Relaxed structures from a DFT study of Ir on Rh's site at the 1/2⟨110⟩ edge dislocation in Rh (Fm-3m)

They can include metastable forms and reference structures, such as a clean host or a free molecule. Learned potentials proposed many of the starting structures, and made any amorphous part.

The defect in the dipole's cell (IrRh743), relaxed in PBEsol with the first 502 atoms held:
744
Lattice="41.6992 0 0 0.0692 26.1953 2.3156 0 0 9.2623" pbc="T T T"
Rh 16.78 1.034 0.742
Rh 36.153 1.019 0.745
Rh 14 1.176 0.719
Rh 11.214 1.309 0.691
Rh 22.491 7.32 0.716
Rh 25.157 7.276 0.715
Rh 27.825 7.275 0.715
Rh 30.493 7.317 0.715
Rh 19.832 7.403 0.717
Rh 33.156 7.396 0.716
Rh 17.188 7.516 0.725
Rh 35.806 7.503 0.72
Rh 38.43 7.634 0.739
Rh 25.084 0.738 0.801
Rh 27.861 0.737 0.801
Rh 22.314 0.795 0.788
Rh 30.628 0.792 0.788
Rh 19.55 0.901 0.766
Rh 33.389 0.894 0.767
Rh 14.578 7.658 0.751
Rh 12.017 7.824 0.811
Rh 41.007 7.792 0.788
Rh 1.848 7.905 0.868
Rh 4.384 7.889 0.949
Rh 9.481 7.899 0.9
Rh 6.939 7.875 0.963
Rh 7.033 3.547 1.344
Rh 12.718 3.399 1.441
Rh 1.308 3.503 1.411
Rh 9.903 3.521 1.391
Rh 4.162 3.551 1.354
Rh 23.942 16.073 1.432
Rh 26.51 16.068 1.42
Rh 29.078 16.066 1.433
Rh 23.738 2.932 1.529
Rh 26.478 2.904 1.532
Rh 29.216 2.93 1.529
Rh 20.998 3.008 1.517
Rh 31.953 3.004 1.519
Rh 18.252 3.119 1.499
Rh 34.696 3.109 1.502
Rh 37.447 3.234 1.481
Rh 15.493 3.253 1.474
Rh 40.213 3.371 1.452
Rh 21.224 9.548 1.485
Rh 23.859 9.484 1.477
Rh 26.498 9.463 1.474
Rh 29.138 9.481 1.477
Rh 31.776 9.541 1.483
Rh 18.597 9.649 1.496
Rh 34.407 9.638 1.492
Rh 15.987 9.783 1.515
Rh 37.022 9.764 1.509
Rh 13.395 9.936 1.548
Rh 21.361 16.123 1.467
Rh 31.661 16.115 1.47
Rh 34.248 16.243 1.51
Rh 18.775 16.253 1.508
Rh 16.181 16.405 1.539
Rh 10.809 10.058 1.59
Rh 13.569 16.535 1.557
Rh 5.607 5.671 1.94
Rh 2.731 5.662 2.002
Rh 8.459 5.662 1.965
Rh 11.401 5.601 2.108
Rh 25.235 18.293 2.093
Rh 27.79 18.286 2.097
Rh 16.992 5.339 2.244
Rh 35.967 5.327 2.25
Rh 14.24 5.472 2.208
Rh 38.702 5.452 2.223
Rh 41.498 5.583 2.156
Rh 22.575 11.704 2.241
Rh 25.194 11.664 2.229
Rh 27.812 11.662 2.229
Rh 30.432 11.698 2.241
Rh 22.695 18.273 2.163
Rh 30.329 18.262 2.172
Rh 20.159 18.365 2.249
Rh 22.426 5.138 2.272
Rh 25.132 5.09 2.277
Rh 27.836 5.09 2.277
Rh 30.541 5.136 2.273
Rh 19.714 5.225 2.262
Rh 33.25 5.219 2.264
Rh 19.958 11.789 2.258
Rh 33.052 11.78 2.257
Rh 17.351 11.916 2.278
Rh 35.662 11.901 2.276
Rh 14.754 12.065 2.305
Rh 12.157 12.201 2.336
Rh 32.866 18.359 2.256
Rh 17.592 18.531 2.305
Rh 14.976 18.669 2.328
Rh 18.145 25.012 2.33
Rh 34.92 25 2.33
Rh 15.367 25.154 2.306
Rh 12.598 25.284 2.283
Rh 23.721 24.787 2.385
Rh 26.539 24.764 2.396
Rh 29.353 24.784 2.384
Rh 20.931 24.876 2.357
Rh 32.139 24.871 2.355
Rh 15.391 1.105 3.046
Rh 37.538 1.086 3.05
Rh 12.607 1.247 3.021
Rh 9.82 1.358 2.991
Rh 23.824 7.293 3.031
Rh 26.491 7.27 3.03
Rh 29.16 7.291 3.031
Rh 21.16 7.357 3.032
Rh 31.826 7.352 3.031
Rh 34.484 7.447 3.033
Rh 18.507 7.456 3.035
Rh 15.878 7.583 3.05
Rh 37.122 7.566 3.042
Rh 21.312 13.932 3.018
Rh 23.912 13.874 2.99
Rh 26.507 13.86 2.98
Rh 29.102 13.869 2.991
Rh 31.704 13.924 3.019
Rh 34.305 14.039 3.05
Rh 26.473 0.73 3.118
Rh 20.932 0.843 3.093
Rh 23.698 0.76 3.112
Rh 29.246 0.758 3.112
Rh 32.009 0.839 3.093
Rh 18.166 0.966 3.069
Rh 34.77 0.955 3.071
Rh 13.291 7.742 3.093
Rh 39.725 7.71 3.074
Rh 0.58 7.864 3.14
Rh 18.713 14.05 3.051
Rh 16.117 14.2 3.079
Rh 13.514 14.338 3.102
Rh 16.527 20.783 3.133
Rh 13.798 20.905 3.111
Rh 3.115 7.908 3.229
Rh 10.748 7.88 3.169
Rh 19.302 20.645 3.183
Rh 33.753 20.635 3.176
Rh 5.66 7.875 3.282
Rh 8.213 7.888 3.255
Rh 22.202 20.537 3.324
Rh 30.872 20.53 3.307
Rh 25.11 20.503 3.421
Rh 27.954 20.499 3.417
Rh 2.727 3.541 3.696
Rh 5.598 3.55 3.658
Rh 8.47 3.543 3.677
Rh 11.318 3.47 3.736
Rh 25.227 16.07 3.738
Rh 27.792 16.065 3.739
Rh 25.108 2.911 3.847
Rh 27.847 2.91 3.847
Rh 22.369 2.965 3.84
Rh 30.584 2.962 3.841
Rh 19.627 3.06 3.824
Rh 33.324 3.054 3.827
Rh 16.875 3.184 3.803
Rh 36.07 3.17 3.808
Rh 14.108 3.325 3.774
Rh 38.828 3.302 3.783
Rh 41.604 3.441 3.75
Rh 22.541 9.511 3.796
Rh 25.179 9.468 3.791
Rh 27.818 9.467 3.79
Rh 30.457 9.506 3.795
Rh 19.909 9.594 3.805
Rh 33.093 9.586 3.803
Rh 17.29 9.713 3.82
Rh 35.717 9.698 3.815
Rh 38.323 9.835 3.837
Rh 14.689 9.859 3.846
Rh 22.653 16.088 3.763
Rh 30.368 16.08 3.765
Rh 20.069 16.18 3.804
Rh 32.954 16.171 3.806
Rh 17.48 16.331 3.841
Rh 12.102 10.006 3.884
Rh 9.517 10.087 3.924
Rh 14.877 16.474 3.865
Rh 20.824 22.717 3.941
Rh 32.239 22.713 3.938
Rh 18.038 22.864 3.904
Rh 15.274 23.003 3.876
Rh 23.664 22.631 3.999
Rh 26.537 22.621 4.026
Rh 29.408 22.625 3.994
Rh 9.921 5.642 4.338
Rh 4.181 5.672 4.271
Rh 7.027 5.668 4.258
Rh 1.252 5.631 4.398
Rh 23.962 18.278 4.437
Rh 26.513 18.297 4.4
Rh 29.061 18.266 4.444
Rh 15.623 5.404 4.545
Rh 12.839 5.542 4.488
Rh 40.089 5.519 4.515
Rh 26.503 11.659 4.543
Rh 21.428 18.301 4.524
Rh 31.596 18.293 4.532
Rh 23.779 5.109 4.591
Rh 26.484 5.084 4.593
Rh 29.188 5.107 4.591
Rh 21.071 5.178 4.583
Rh 31.895 5.173 4.585
Rh 18.355 5.279 4.57
Rh 34.607 5.27 4.573
Rh 37.33 5.388 4.554
Rh 21.266 11.741 4.565
Rh 23.885 11.679 4.55
Rh 29.122 11.675 4.55
Rh 31.743 11.733 4.564
Rh 18.653 11.848 4.583
Rh 34.359 11.836 4.581
Rh 16.052 11.989 4.606
Rh 13.456 12.138 4.636
Rh 18.882 18.449 4.597
Rh 16.289 18.604 4.635
Rh 16.755 25.083 4.633
Rh 13.981 25.221 4.61
Rh 22.324 24.823 4.688
Rh 25.126 24.769 4.709
Rh 27.951 24.767 4.708
Rh 30.748 24.82 4.686
Rh 19.538 24.941 4.658
Rh 33.53 24.933 4.658
Rh 11.214 1.309 5.322
Rh 22.491 7.32 5.347
Rh 25.157 7.276 5.346
Rh 27.825 7.275 5.346
Rh 30.493 7.317 5.347
Rh 19.832 7.403 5.348
Rh 33.156 7.396 5.347
Rh 22.613 13.896 5.318
Rh 25.21 13.864 5.298
Rh 27.803 13.86 5.298
Rh 30.403 13.889 5.319
Rh 20.012 13.984 5.35
Rh 25.084 0.738 5.432
Rh 27.861 0.737 5.432
Rh 22.314 0.795 5.419
Rh 30.628 0.792 5.419
Rh 19.55 0.901 5.397
Rh 33.389 0.894 5.398
Rh 16.78 1.034 5.373
Rh 36.153 1.019 5.376
Rh 14 1.176 5.35
Rh 17.188 7.516 5.356
Rh 35.806 7.503 5.351
Rh 38.43 7.634 5.37
Rh 14.578 7.658 5.382
Rh 12.017 7.824 5.443
Rh 41.007 7.792 5.419
Rh 33.005 13.975 5.351
Rh 17.415 14.124 5.381
Rh 14.817 14.272 5.407
Rh 15.16 20.847 5.436
Rh 1.848 7.905 5.5
Rh 9.481 7.899 5.531
Rh 32.336 20.574 5.542
Rh 17.906 20.715 5.468
Rh 4.384 7.889 5.58
Rh 6.939 7.875 5.594
Rh 20.728 20.582 5.555
Rh 23.672 20.511 5.707
Rh 26.531 20.5 5.743
Rh 29.397 20.505 5.696
Rh 1.308 3.503 6.042
Rh 7.033 3.547 5.975
Rh 9.903 3.521 6.022
Rh 4.162 3.551 5.985
Rh 20.998 3.008 6.148
Rh 18.252 3.119 6.13
Rh 34.696 3.109 6.133
Rh 37.447 3.234 6.112
Rh 15.493 3.252 6.105
Rh 12.718 3.399 6.072
Rh 40.213 3.371 6.083
Rh 21.224 9.548 6.116
Rh 23.859 9.484 6.108
Rh 26.498 9.463 6.105
Rh 29.138 9.481 6.108
Rh 31.776 9.541 6.114
Rh 18.597 9.649 6.127
Rh 34.407 9.638 6.123
Rh 15.987 9.783 6.147
Rh 37.022 9.764 6.14
Rh 21.361 16.123 6.098
Rh 23.942 16.073 6.063
Rh 26.51 16.068 6.051
Rh 29.078 16.066 6.064
Rh 31.661 16.115 6.101
Rh 34.248 16.243 6.141
Rh 18.775 16.253 6.139
Rh 23.738 2.932 6.16
Rh 26.478 2.904 6.163
Rh 29.216 2.93 6.161
Rh 31.953 3.004 6.15
Rh 13.395 9.936 6.179
Rh 10.809 10.058 6.221
Rh 16.181 16.405 6.17
Rh 13.569 16.535 6.188
Rh 19.427 22.79 6.237
Rh 33.633 22.782 6.235
Rh 16.654 22.935 6.205
Rh 13.897 23.066 6.181
Rh 25.101 22.624 6.336
Rh 27.972 22.62 6.333
Rh 22.235 22.659 6.284
Rh 30.832 22.655 6.279
Rh 2.731 5.662 6.633
Rh 5.607 5.671 6.571
Rh 8.459 5.662 6.597
Rh 11.401 5.601 6.739
Rh 25.235 18.293 6.724
Rh 27.79 18.286 6.728
Rh 14.24 5.472 6.839
Rh 41.498 5.583 6.787
Rh 22.695 18.273 6.794
Rh 30.329 18.262 6.803
Rh 22.426 5.138 6.903
Rh 25.132 5.09 6.908
Rh 27.836 5.09 6.908
Rh 30.541 5.136 6.904
Rh 19.714 5.225 6.893
Rh 33.25 5.219 6.895
Rh 16.992 5.339 6.875
Rh 35.967 5.327 6.881
Rh 38.702 5.452 6.854
Rh 22.575 11.704 6.872
Rh 25.194 11.664 6.86
Rh 27.812 11.662 6.861
Rh 30.432 11.698 6.872
Rh 19.958 11.789 6.889
Rh 33.052 11.78 6.888
Rh 17.351 11.916 6.909
Rh 35.662 11.901 6.907
Rh 14.754 12.065 6.936
Rh 20.159 18.365 6.88
Rh 32.866 18.359 6.887
Rh 17.592 18.531 6.936
Rh 15.367 25.154 6.937
Rh 12.598 25.284 6.914
Rh 12.157 12.201 6.967
Rh 14.976 18.669 6.959
Rh 23.721 24.787 7.016
Rh 26.539 24.764 7.027
Rh 29.353 24.784 7.015
Rh 20.931 24.876 6.988
Rh 32.139 24.871 6.986
Rh 18.145 25.012 6.961
Rh 34.92 25 6.961
Rh 9.82 1.358 7.622
Rh 21.312 13.932 7.649
Rh 23.912 13.874 7.621
Rh 26.507 13.86 7.611
Rh 29.102 13.869 7.622
Rh 31.704 13.924 7.65
Rh 26.473 0.73 7.749
Rh 20.932 0.843 7.724
Rh 23.698 0.76 7.743
Rh 29.246 0.758 7.742
Rh 32.009 0.839 7.724
Rh 18.166 0.966 7.7
Rh 34.77 0.955 7.702
Rh 15.391 1.105 7.677
Rh 37.538 1.086 7.681
Rh 12.607 1.247 7.652
Rh 23.824 7.293 7.662
Rh 26.491 7.27 7.661
Rh 29.16 7.291 7.662
Rh 21.16 7.357 7.663
Rh 31.826 7.352 7.662
Rh 34.484 7.447 7.663
Rh 18.507 7.456 7.666
Rh 15.878 7.583 7.681
Rh 37.122 7.566 7.673
Rh 13.291 7.742 7.723
Rh 39.725 7.71 7.705
Rh 34.305 14.039 7.682
Rh 18.713 14.05 7.682
Rh 16.117 14.2 7.711
Rh 13.514 14.338 7.733
Rh 13.798 20.905 7.742
Rh 0.58 7.864 7.771
Rh 10.748 7.88 7.8
Rh 19.302 20.645 7.814
Rh 33.753 20.635 7.808
Rh 16.527 20.783 7.764
Rh 3.115 7.909 7.86
Rh 5.66 7.875 7.913
Rh 8.213 7.888 7.885
Rh 30.872 20.53 7.938
Rh 22.202 20.537 7.955
Rh 27.955 20.499 8.048
Rh 25.11 20.503 8.052
Rh 2.727 3.541 8.327
Rh 5.598 3.55 8.288
Rh 8.47 3.543 8.308
Rh 16.874 3.183 8.434
Rh 36.07 3.17 8.439
Rh 14.108 3.325 8.405
Rh 38.828 3.302 8.414
Rh 41.604 3.441 8.381
Rh 11.318 3.469 8.366
Rh 22.541 9.511 8.427
Rh 25.179 9.468 8.421
Rh 27.818 9.467 8.421
Rh 30.457 9.506 8.426
Rh 19.909 9.594 8.436
Rh 33.093 9.586 8.434
Rh 35.717 9.698 8.446
Rh 22.653 16.088 8.394
Rh 25.227 16.07 8.369
Rh 27.792 16.065 8.37
Rh 30.368 16.08 8.396
Rh 20.069 16.18 8.434
Rh 32.954 16.171 8.437
Rh 25.108 2.911 8.478
Rh 27.847 2.91 8.478
Rh 22.369 2.965 8.471
Rh 30.584 2.962 8.472
Rh 19.627 3.06 8.455
Rh 33.324 3.054 8.457
Rh 17.29 9.713 8.451
Rh 38.323 9.835 8.468
Rh 14.689 9.859 8.477
Rh 12.102 10.006 8.515
Rh 17.48 16.331 8.471
Rh 14.877 16.474 8.496
Rh 18.038 22.864 8.535
Rh 15.274 23.003 8.507
Rh 9.517 10.087 8.555
Rh 23.664 22.631 8.631
Rh 29.408 22.625 8.625
Rh 20.824 22.717 8.572
Rh 32.239 22.713 8.569
Rh 26.537 22.621 8.657
Rh 4.181 5.672 8.902
Rh 7.027 5.668 8.889
Rh 1.251 5.631 9.029
Rh 9.921 5.642 8.969
Rh 26.513 18.297 9.031
Rh 12.839 5.542 9.119
Rh 40.089 5.519 9.145
Rh 23.962 18.278 9.068
Rh 29.061 18.266 9.075
Rh 23.779 5.109 9.221
Rh 26.484 5.084 9.224
Rh 29.188 5.107 9.222
Rh 21.071 5.178 9.214
Rh 31.895 5.173 9.216
Rh 18.355 5.279 9.201
Rh 34.607 5.27 9.204
Rh 15.623 5.404 9.176
Rh 37.33 5.388 9.185
Rh 21.266 11.741 9.196
Rh 23.885 11.679 9.181
Rh 26.503 11.659 9.174
Rh 29.122 11.675 9.181
Rh 31.743 11.733 9.195
Rh 18.653 11.848 9.214
Rh 34.359 11.836 9.212
Rh 16.052 11.989 9.237
Rh 21.428 18.301 9.155
Rh 31.596 18.293 9.163
Rh 18.882 18.449 9.228
Rh 13.981 25.221 9.241
Rh 13.456 12.138 9.266
Rh 16.289 18.604 9.266
Rh 22.324 24.823 9.319
Rh 25.126 24.769 9.34
Rh 27.95 24.767 9.339
Rh 30.748 24.82 9.317
Rh 19.538 24.941 9.289
Rh 33.53 24.933 9.288
Rh 16.755 25.083 9.264
Rh 22.613 13.896 9.949
Rh 25.21 13.864 9.928
Rh 27.803 13.861 9.929
Rh 30.403 13.889 9.95
Rh 20.012 13.984 9.981
Rh 33.005 13.975 9.982
Rh 17.415 14.124 10.012
Rh 14.817 14.272 10.038
Rh 17.906 20.715 10.099
Rh 15.16 20.847 10.066
Rh 20.728 20.582 10.186
Rh 32.336 20.574 10.173
Rh 23.673 20.511 10.338
Rh 29.397 20.505 10.327
Rh 26.531 20.5 10.374
Rh 16.654 22.935 10.836
Rh 13.897 23.066 10.812
Rh 22.235 22.659 10.915
Rh 30.833 22.655 10.91
Rh 19.427 22.79 10.867
Rh 33.633 22.782 10.866
Rh 25.101 22.624 10.966
Rh 27.972 22.619 10.964
Rh 38.925 1.153 0.724
Rh 0.006 1.285 0.7
Rh 2.791 1.379 0.671
Rh 5.601 1.407 0.656
Rh 8.422 1.389 0.664
Rh 39.62 9.91 1.538
Rh 36.844 16.389 1.54
Rh 0.509 10.043 1.577
Rh 3.093 10.103 1.615
Rh 5.663 10.102 1.632
Rh 8.229 10.099 1.623
Rh 39.457 16.518 1.557
Rh 0.387 16.618 1.566
Rh 10.941 16.633 1.567
Rh 3.025 16.68 1.568
Rh 5.666 16.707 1.576
Rh 8.304 16.691 1.574
Rh 7.062 25.436 2.249
Rh 38.263 12.042 2.299
Rh 40.861 12.179 2.328
Rh 35.437 18.519 2.308
Rh 38.056 18.652 2.33
Rh 1.667 18.845 2.338
Rh 12.33 18.779 2.334
Rh 40.702 18.762 2.336
Rh 4.333 18.892 2.338
Rh 7.004 18.897 2.337
Rh 9.67 18.858 2.335
Rh 37.693 25.135 2.309
Rh 40.458 25.262 2.287
Rh 1.52 25.368 2.265
Rh 4.285 25.429 2.251
Rh 9.834 25.385 2.261
Rh 1.765 12.273 2.36
Rh 4.366 12.308 2.383
Rh 6.96 12.306 2.386
Rh 9.556 12.28 2.368
Rh 40.315 1.221 3.028
Rh 1.397 1.339 3
Rh 4.191 1.401 2.976
Rh 7.014 1.404 2.972
Rh 36.903 14.182 3.077
Rh 39.507 14.318 3.098
Rh 0.422 14.425 3.115
Rh 10.9 14.44 3.119
Rh 3.044 14.49 3.13
Rh 5.664 14.509 3.138
Rh 8.281 14.496 3.134
Rh 36.52 20.767 3.131
Rh 39.245 20.886 3.111
Rh 0.254 20.989 3.096
Rh 11.084 21.003 3.098
Rh 2.967 21.053 3.094
Rh 5.676 21.089 3.086
Rh 8.376 21.067 3.091
Rh 35.544 16.317 3.842
Rh 1.567 23.199 3.843
Rh 9.782 23.215 3.841
Rh 4.304 23.256 3.835
Rh 7.043 23.263 3.835
Rh 40.915 9.982 3.872
Rh 1.802 10.084 3.913
Rh 4.38 10.106 3.942
Rh 6.945 10.1 3.946
Rh 38.148 16.457 3.865
Rh 12.257 16.588 3.878
Rh 40.77 16.571 3.878
Rh 1.707 16.659 3.886
Rh 4.345 16.703 3.891
Rh 6.985 16.703 3.892
Rh 9.623 16.667 3.887
Rh 35.019 22.852 3.903
Rh 37.778 22.985 3.877
Rh 12.523 23.124 3.855
Rh 40.526 23.104 3.858
Rh 36.964 11.97 4.602
Rh 39.562 12.114 4.629
Rh 34.145 18.441 4.602
Rh 36.74 18.589 4.638
Rh 13.655 18.728 4.647
Rh 39.375 18.71 4.649
Rh 36.308 25.068 4.635
Rh 39.076 25.2 4.614
Rh 0.139 25.319 4.592
Rh 11.216 25.34 4.586
Rh 2.901 25.405 4.572
Rh 5.673 25.439 4.564
Rh 8.449 25.417 4.569
Rh 0.463 12.235 4.66
Rh 10.856 12.248 4.668
Rh 3.066 12.297 4.689
Rh 5.663 12.31 4.703
Rh 8.256 12.299 4.695
Rh 0.337 18.808 4.651
Rh 11.003 18.823 4.65
Ir 3 18.874 4.651
Rh 5.665 18.9 4.651
Rh 8.338 18.882 4.651
Rh 0.006 1.285 5.331
Rh 2.791 1.379 5.302
Rh 5.601 1.407 5.287
Rh 8.421 1.389 5.295
Rh 38.925 1.153 5.355
Rh 35.604 14.11 5.38
Rh 38.204 14.253 5.404
Rh 12.208 14.395 5.426
Rh 40.813 14.377 5.423
Rh 1.733 14.464 5.439
Rh 9.591 14.473 5.443
Rh 37.885 20.829 5.435
Rh 40.603 20.94 5.42
Rh 1.615 21.023 5.409
Rh 9.729 21.04 5.409
Rh 12.44 20.958 5.419
Rh 4.317 21.074 5.404
Rh 7.023 21.083 5.405
Rh 4.354 14.505 5.451
Rh 6.972 14.508 5.453
Rh 35.145 20.702 5.464
Rh 39.62 9.909 6.169
Rh 0.509 10.043 6.208
Rh 3.093 10.103 6.246
Rh 36.844 16.389 6.171
Rh 39.457 16.518 6.188
Rh 0.384 16.615 6.2
Rh 10.941 16.633 6.198
Rh 3.026 16.687 6.202
Rh 5.67 16.704 6.21
Rh 8.305 16.691 6.205
Rh 36.4 22.92 6.204
Rh 39.153 23.047 6.182
Rh 0.196 23.157 6.165
Rh 2.935 23.234 6.154
Rh 8.412 23.245 6.152
Rh 11.152 23.174 6.163
Rh 5.674 23.268 6.15
Rh 5.663 10.102 6.263
Rh 8.23 10.098 6.254
Rh 38.263 12.042 6.93
Rh 35.437 18.519 6.94
Rh 37.693 25.135 6.94
Rh 40.457 25.263 6.919
Rh 1.519 25.368 6.896
Rh 4.286 25.429 6.882
Rh 7.063 25.437 6.881
Rh 9.834 25.385 6.892
Rh 40.862 12.181 6.959
Rh 1.765 12.274 6.991
Rh 4.365 12.308 7.014
Rh 6.959 12.308 7.017
Rh 9.556 12.28 6.999
Rh 38.056 18.652 6.961
Rh 1.668 18.845 6.964
Rh 12.33 18.779 6.965
Rh 40.702 18.762 6.965
Rh 4.333 18.892 6.964
Rh 7.004 18.897 6.965
Rh 9.67 18.858 6.966
Rh 1.397 1.339 7.631
Rh 4.191 1.401 7.607
Rh 7.014 1.404 7.604
Rh 40.315 1.221 7.659
Rh 36.903 14.182 7.708
Rh 39.507 14.318 7.73
Rh 0.423 14.426 7.747
Rh 39.245 20.886 7.742
Rh 0.26 20.986 7.729
Rh 11.084 21.003 7.729
Rh 2.967 21.06 7.727
Rh 5.671 21.086 7.72
Rh 8.375 21.067 7.722
Rh 10.9 14.44 7.75
Rh 3.044 14.489 7.763
Rh 5.663 14.511 7.77
Rh 8.281 14.496 7.765
Rh 36.52 20.767 7.762
Rh 40.914 9.982 8.503
Rh 1.802 10.084 8.544
Rh 35.545 16.318 8.473
Rh 38.148 16.457 8.497
Rh 12.256 16.589 8.509
Rh 40.77 16.572 8.51
Rh 1.706 16.656 8.516
Rh 4.346 16.701 8.522
Rh 6.985 16.705 8.523
Rh 9.623 16.667 8.518
Rh 35.019 22.852 8.534
Rh 37.778 22.985 8.508
Rh 12.523 23.124 8.486
Rh 40.526 23.104 8.488
Rh 1.566 23.199 8.474
Rh 9.782 23.215 8.472
Rh 4.304 23.256 8.466
Rh 7.043 23.262 8.466
Rh 4.38 10.105 8.573
Rh 6.945 10.1 8.577
Rh 36.964 11.97 9.233
Rh 34.145 18.441 9.233
Rh 39.076 25.2 9.245
Rh 0.139 25.319 9.222
Rh 11.216 25.34 9.218
Rh 2.901 25.407 9.202
Rh 5.673 25.44 9.195
Rh 8.449 25.417 9.2
Rh 39.562 12.114 9.26
Rh 0.463 12.235 9.291
Rh 10.856 12.248 9.299
Rh 3.066 12.296 9.321
Rh 5.662 12.311 9.334
Rh 8.256 12.299 9.326
Rh 36.742 18.589 9.269
Rh 13.656 18.728 9.279
Rh 39.377 18.71 9.28
Rh 0.332 18.807 9.282
Rh 11.001 18.823 9.281
Rh 3 18.873 9.282
Rh 5.671 18.9 9.282
Rh 8.336 18.883 9.282
Rh 36.308 25.068 9.266
Rh 35.604 14.11 10.011
Rh 38.204 14.253 10.035
Rh 1.613 21.026 10.041
Rh 9.729 21.04 10.04
Rh 12.44 20.958 10.05
Rh 4.32 21.077 10.036
Rh 7.023 21.082 10.036
Rh 12.208 14.395 10.057
Rh 40.813 14.377 10.054
Rh 1.733 14.464 10.07
Rh 4.354 14.505 10.083
Rh 6.972 14.508 10.085
Rh 9.591 14.473 10.074
Rh 35.145 20.702 10.095
Rh 37.885 20.829 10.066
Rh 40.603 20.939 10.05
Rh 36.4 22.92 10.836
Rh 39.153 23.047 10.813
Rh 0.198 23.155 10.796
Rh 2.935 23.235 10.783
Rh 8.413 23.245 10.784
Rh 11.152 23.174 10.794
Rh 5.673 23.266 10.781
